Relaxed structures from a DFT study of GaMe3 adsorbed on AlN(0001), with NH2 on three in four of the top Al atoms and NH3 on the rest

They can include metastable forms and reference structures, such as a clean host or a free molecule. Learned potentials proposed many of the starting structures, and made any amorphous part.

A slab (Al48C3GaH45N60), relaxed in r2SCAN+rVV10 with the first 57 atoms held:
157
Lattice="10.7517 0 0 -5.3759 9.3113 0 0 0 33" pbc="T T F"
H 1.787 0.009 5
H -0.886 1.552 5
H 1.786 3.095 5
H 7.163 3.113 5
H 4.49 4.656 5
H 1.787 6.216 5
H 7.163 6.199 5
H -0.885 7.759 5
H 1.787 9.303 5
N 7.169 0.002 6.022
N 4.48 1.552 6.023
N 9.854 1.552 6.022
N 1.793 3.106 6.022
N 7.169 3.103 6.022
N -0.896 4.656 6.023
N 4.478 4.656 6.022
N -3.583 6.209 6.023
N 1.793 6.206 6.022
N -0.897 7.76 6.023
N 4.48 7.759 6.023
N -3.583 9.31 6.023
Al 3.621 0.063 6.587
Al 0.896 1.552 6.617
Al 6.199 1.552 6.587
Al 3.62 3.041 6.587
Al -1.755 3.167 6.587
Al 0.823 4.656 6.587
Al 6.272 4.656 6.617
Al -1.755 6.144 6.587
Al 3.62 6.271 6.587
Al 0.896 7.76 6.617
Al 6.199 7.759 6.587
Al 3.621 9.248 6.587
N 3.584 0 8.482
N 8.96 0 8.482
N 0.896 1.552 8.482
N 6.272 1.552 8.482
N -1.792 3.104 8.482
N 3.584 3.104 8.482
N 0.896 4.656 8.482
N 6.272 4.656 8.482
N -1.792 6.207 8.482
N 3.584 6.207 8.482
N -4.48 7.759 8.482
N 0.896 7.759 8.482
Al 1.792 0 9.07
Al 7.168 0 9.07
Al -0.896 1.552 9.07
Al 4.48 1.552 9.07
Al 1.792 3.104 9.07
Al 7.168 3.104 9.07
Al -0.896 4.656 9.07
Al 4.48 4.656 9.07
Al -3.584 6.207 9.07
Al 1.792 6.207 9.07
Al -0.896 7.759 9.07
Al 4.48 7.759 9.07
N 1.79 0.005 10.945
N 1.788 3.103 10.95
N 7.163 3.108 10.949
N 7.164 6.204 10.949
N -0.889 7.757 10.946
N 1.79 9.306 10.949
N -0.892 1.549 10.952
N 4.48 1.553 10.959
N -0.896 4.656 10.954
N 4.484 4.656 10.951
N 1.792 6.212 10.956
N 4.479 7.761 10.959
Al 8.954 0.003 11.569
Al 6.281 1.55 11.56
Al 0.898 1.553 11.58
Al 3.578 3.111 11.563
Al 8.956 3.1 11.556
Al 0.898 4.657 11.566
Al 6.27 4.656 11.585
Al -1.795 6.212 11.559
Al 3.586 6.203 11.569
Al -4.474 7.762 11.56
Al 0.897 7.762 11.584
Al -1.795 9.302 11.552
N 6.282 1.545 13.443
N 3.576 3.107 13.446
N 8.954 3.101 13.43
N -1.796 6.214 13.437
N -4.471 7.767 13.437
N -1.792 9.297 13.426
N 8.946 0.002 13.458
N 0.901 1.555 13.458
N 0.893 4.662 13.451
N 6.269 4.656 13.465
N 3.594 6.204 13.455
N 0.898 7.765 13.467
Al 4.48 1.545 13.946
Al -0.907 4.655 13.982
Al 4.489 7.764 13.989
Al 1.801 0.008 14.069
Al 7.155 0.005 14.099
Al -0.895 1.558 14.064
Al 1.783 3.109 14.088
Al 7.171 3.103 14.08
Al 4.483 4.645 14.094
Al 1.799 6.212 14.067
Al 7.164 6.209 14.07
Al -0.892 7.756 14.074
N 1.908 0.098 15.926
N -0.823 1.496 15.908
N 4.466 1.503 15.86
N 1.664 3.175 15.931
N 7.214 3.166 15.93
N 4.519 4.525 15.939
N -0.995 4.665 15.918
N 7.078 6.245 15.929
N 1.923 6.312 15.897
N -0.85 7.674 15.929
N 4.631 7.814 15.928
N 1.875 9.269 16.029
H 1.982 8.245 16.14
H 8.194 0.309 16.205
H 3.583 1.042 16.16
H -0.019 2.052 16.202
H 4.517 2.456 16.227
H -1.884 4.2 16.193
H -0.979 5.646 16.241
H 5.494 7.289 16.186
H 4.712 8.807 16.213
H 1.118 0.584 16.336
H 5.253 0.985 16.252
H 6.321 3.526 16.266
H -0.21 4.14 16.308
H 7.068 5.31 16.324
H 2.686 5.814 16.333
H 7.339 2.299 16.438
H 1.777 4.081 16.365
H 3.695 4.221 16.437
H -2.865 6.678 16.365
H 3.822 7.404 16.39
H 0.018 7.957 16.364
H -1.555 8.21 16.42
H -3.463 8.517 16.404
H 9.172 1.875 16.461
H 2.037 2.466 16.547
H 5.035 5.173 16.518
H 1.146 6.329 16.542
Ga 6.89 0.154 18.298
H 4.259 0.481 18.407
H 5.074 2.058 18.479
H 8.424 2.284 18.502
H 9.418 0.818 18.573
H 0.748 6.966 18.561
H 2.52 7.047 18.561
C 5.152 1.004 18.754
C 8.452 1.246 18.846
C 1.609 7.566 18.868
H 5.134 0.964 19.849
H 8.412 1.282 19.94
H 1.605 7.579 19.962

A slab (Al48C3GaH45N60), relaxed in r2SCAN+rVV10 with the first 57 atoms held:
157
Lattice="10.7517 0 0 -5.3759 9.3113 0 0 0 33" pbc="T T F"
H 1.787 0.009 5
H -0.886 1.552 5
H 1.786 3.095 5
H 7.163 3.113 5
H 4.49 4.656 5
H 1.787 6.216 5
H 7.163 6.199 5
H -0.885 7.759 5
H 1.787 9.303 5
N 7.169 0.002 6.022
N 4.48 1.552 6.023
N 9.854 1.552 6.022
N 1.793 3.106 6.022
N 7.169 3.103 6.022
N -0.896 4.656 6.023
N 4.478 4.656 6.022
N -3.583 6.209 6.023
N 1.793 6.206 6.022
N -0.897 7.76 6.023
N 4.48 7.759 6.023
N -3.583 9.31 6.023
Al 3.621 0.063 6.587
Al 0.896 1.552 6.617
Al 6.199 1.552 6.587
Al 3.62 3.041 6.587
Al -1.755 3.167 6.587
Al 0.823 4.656 6.587
Al 6.272 4.656 6.617
Al -1.755 6.144 6.587
Al 3.62 6.271 6.587
Al 0.896 7.76 6.617
Al 6.199 7.759 6.587
Al 3.621 9.248 6.587
N 3.584 0 8.482
N 8.96 0 8.482
N 0.896 1.552 8.482
N 6.272 1.552 8.482
N -1.792 3.104 8.482
N 3.584 3.104 8.482
N 0.896 4.656 8.482
N 6.272 4.656 8.482
N -1.792 6.207 8.482
N 3.584 6.207 8.482
N -4.48 7.759 8.482
N 0.896 7.759 8.482
Al 1.792 0 9.07
Al 7.168 0 9.07
Al -0.896 1.552 9.07
Al 4.48 1.552 9.07
Al 1.792 3.104 9.07
Al 7.168 3.104 9.07
Al -0.896 4.656 9.07
Al 4.48 4.656 9.07
Al -3.584 6.207 9.07
Al 1.792 6.207 9.07
Al -0.896 7.759 9.07
Al 4.48 7.759 9.07
N 1.79 0.005 10.945
N 7.163 3.107 10.949
N 7.164 6.204 10.948
N -0.889 7.757 10.946
N 1.791 9.306 10.949
N -0.892 1.549 10.952
N 4.481 1.553 10.959
N 1.789 3.102 10.95
N -0.896 4.656 10.954
N 4.483 4.656 10.951
N 1.792 6.211 10.956
N 4.479 7.761 10.959
Al 8.954 0.003 11.569
Al 6.281 1.549 11.56
Al 0.898 1.553 11.581
Al 3.579 3.11 11.565
Al 8.957 3.1 11.556
Al 0.899 4.656 11.566
Al 6.27 4.656 11.584
Al -1.795 6.212 11.559
Al 3.586 6.203 11.569
Al -4.473 7.762 11.559
Al 0.897 7.761 11.584
Al -1.794 9.302 11.553
N 6.282 1.544 13.443
N 3.577 3.105 13.448
N 8.955 3.1 13.43
N -1.796 6.213 13.436
N -4.47 7.767 13.437
N -1.791 9.298 13.428
N 8.947 0.001 13.457
N 0.901 1.554 13.459
N 0.893 4.661 13.45
N 6.269 4.656 13.463
N 3.595 6.203 13.455
N 0.899 7.765 13.466
Al 4.482 1.544 13.952
Al -0.906 4.654 13.981
Al 4.49 7.763 13.988
Al 1.801 0.008 14.07
Al 7.156 0.005 14.098
Al -0.895 1.557 14.065
Al 1.783 3.108 14.089
Al 7.171 3.104 14.076
Al 4.483 4.645 14.094
Al 1.8 6.211 14.068
Al 7.165 6.209 14.069
Al -0.891 7.755 14.073
N 1.907 0.098 15.926
N -0.827 1.495 15.912
N 4.472 1.506 15.87
N 1.663 3.175 15.932
N 7.21 3.167 15.925
N 4.518 4.525 15.939
N -0.997 4.663 15.917
N 7.078 6.244 15.928
N 1.912 6.312 15.898
N -0.849 7.672 15.927
N 4.633 7.81 15.926
N 1.882 9.265 16.029
H 1.987 8.24 16.134
H 8.202 0.303 16.199
H 3.591 1.046 16.174
H -0.021 2.049 16.205
H 4.522 2.463 16.23
H -1.886 4.199 16.191
H -0.979 5.644 16.241
H 5.497 7.284 16.182
H 4.714 8.801 16.215
H 1.119 0.586 16.337
H 5.26 0.99 16.263
H 6.318 3.528 16.261
H -0.213 4.137 16.308
H 7.068 5.308 16.322
H 7.337 2.301 16.433
H 1.772 4.081 16.365
H 3.687 4.232 16.432
H 2.667 5.825 16.357
H -2.867 6.676 16.367
H 3.825 7.399 16.388
H 0.012 7.981 16.36
H -1.564 8.202 16.409
H -3.466 8.517 16.406
H 9.168 1.882 16.461
H 2.037 2.466 16.548
H 5.032 5.175 16.517
H 1.124 6.345 16.528
Ga 6.92 0.139 18.298
H 4.265 0.172 18.342
H 8.241 2.424 18.462
H 2.832 7.159 18.518
H 9.356 1.052 18.611
H 4.904 1.814 18.557
H 1.085 6.883 18.638
C 5.088 0.757 18.758
C 8.349 1.404 18.841
C 1.89 7.581 18.878
H 5.042 0.63 19.846
H 8.272 1.469 19.932
H 1.959 7.615 19.971

A slab (Al48C3GaH45N60), relaxed in r2SCAN+rVV10 with the first 57 atoms held:
157
Lattice="10.7517 0 0 -5.3759 9.3113 0 0 0 33" pbc="T T F"
H 1.787 0.009 5
H -0.886 1.552 5
H 1.786 3.095 5
H 7.163 3.113 5
H 4.49 4.656 5
H 1.787 6.216 5
H 7.163 6.199 5
H -0.885 7.759 5
H 1.787 9.303 5
N 7.169 0.002 6.022
N 4.48 1.552 6.023
N 9.854 1.552 6.022
N 1.793 3.106 6.022
N 7.169 3.103 6.022
N -0.896 4.656 6.023
N 4.478 4.656 6.022
N -3.583 6.209 6.023
N 1.793 6.206 6.022
N -0.897 7.76 6.023
N 4.48 7.759 6.023
N -3.583 9.31 6.023
Al 3.621 0.063 6.587
Al 0.896 1.552 6.617
Al 6.199 1.552 6.587
Al 3.62 3.041 6.587
Al -1.755 3.167 6.587
Al 0.823 4.656 6.587
Al 6.272 4.656 6.617
Al -1.755 6.144 6.587
Al 3.62 6.271 6.587
Al 0.896 7.76 6.617
Al 6.199 7.759 6.587
Al 3.621 9.248 6.587
N 3.584 0 8.482
N 8.96 0 8.482
N 0.896 1.552 8.482
N 6.272 1.552 8.482
N -1.792 3.104 8.482
N 3.584 3.104 8.482
N 0.896 4.656 8.482
N 6.272 4.656 8.482
N -1.792 6.207 8.482
N 3.584 6.207 8.482
N -4.48 7.759 8.482
N 0.896 7.759 8.482
Al 1.792 0 9.07
Al 7.168 0 9.07
Al -0.896 1.552 9.07
Al 4.48 1.552 9.07
Al 1.792 3.104 9.07
Al 7.168 3.104 9.07
Al -0.896 4.656 9.07
Al 4.48 4.656 9.07
Al -3.584 6.207 9.07
Al 1.792 6.207 9.07
Al -0.896 7.759 9.07
Al 4.48 7.759 9.07
N 1.791 0.006 10.946
N 7.163 3.107 10.95
N 7.163 6.204 10.945
N -0.888 7.758 10.947
N 1.791 9.307 10.949
N -0.891 1.548 10.95
N 4.48 1.554 10.957
N 1.79 3.102 10.954
N -0.893 4.655 10.952
N 4.481 4.655 10.952
N 1.793 6.211 10.955
N 4.479 7.76 10.96
Al 8.954 0.004 11.57
Al 6.278 1.548 11.56
Al 0.897 1.553 11.584
Al 3.58 3.108 11.571
Al 8.959 3.098 11.552
Al 0.901 4.657 11.569
Al 6.268 4.657 11.58
Al -1.797 6.21 11.552
Al 3.584 6.202 11.572
Al -4.473 7.763 11.558
Al 0.9 7.76 11.582
Al -1.794 9.306 11.554
N 6.278 1.542 13.443
N 8.959 3.098 13.424
N -1.799 6.209 13.424
N -4.468 7.769 13.434
N -1.79 9.303 13.429
N 8.947 0.003 13.458
N 0.898 1.554 13.465
N 3.578 3.101 13.46
N 0.896 4.663 13.456
N 6.266 4.659 13.457
N 3.591 6.202 13.46
N 0.903 7.763 13.465
Al 4.484 1.542 13.976
Al -0.908 4.654 13.976
Al 4.491 7.763 13.983
Al 1.802 0.008 14.072
Al 7.156 0.005 14.096
Al -0.897 1.558 14.075
Al 1.782 3.108 14.093
Al 7.172 3.106 14.057
Al 4.485 4.645 14.098
Al 1.798 6.213 14.084
Al 7.165 6.209 14.064
Al -0.894 7.751 14.051
N 1.908 0.109 15.929
N -0.85 1.504 15.931
N 4.498 1.48 15.912
N 1.657 3.17 15.937
N 7.22 3.178 15.894
N 4.515 4.518 15.943
N -1.002 4.667 15.909
N 7.074 6.246 15.923
N 1.911 6.318 15.926
N -0.846 7.646 15.89
N 4.64 7.809 15.911
N 1.876 9.268 16.025
H 1.987 8.245 16.137
H 8.196 0.31 16.198
H 3.615 1.017 16.208
H -0.039 2.05 16.226
H 6.339 3.56 16.235
H -1.897 4.206 16.176
H -0.982 5.653 16.219
H 5.508 7.285 16.166
H 4.719 8.795 16.21
H 1.115 0.59 16.34
H 5.298 0.949 16.264
H 4.561 2.432 16.282
H -0.221 4.141 16.304
H 7.055 5.313 16.323
H 0.007 7.959 16.332
H 9.137 1.933 16.439
H 7.321 2.317 16.415
H 1.774 4.072 16.376
H 3.684 4.201 16.42
H 2.671 5.817 16.366
H -2.878 6.678 16.371
H 3.844 7.402 16.395
H -1.566 8.13 16.409
H -3.453 8.532 16.416
H 2.034 2.454 16.541
H 5.007 5.174 16.534
H 1.115 6.318 16.548
Ga 6.928 0.109 18.299
H -1.068 9.124 18.4
H 6.158 2.626 18.465
H 3.123 7.33 18.503
H 4.089 8.822 18.519
H 7.921 2.552 18.562
H -0.293 7.541 18.56
C 7 2.024 18.815
C 3.146 8.371 18.839
C -0.19 8.603 18.788
H 6.939 2.002 19.909
H 3.164 8.345 19.933
H -0.228 8.7 19.879
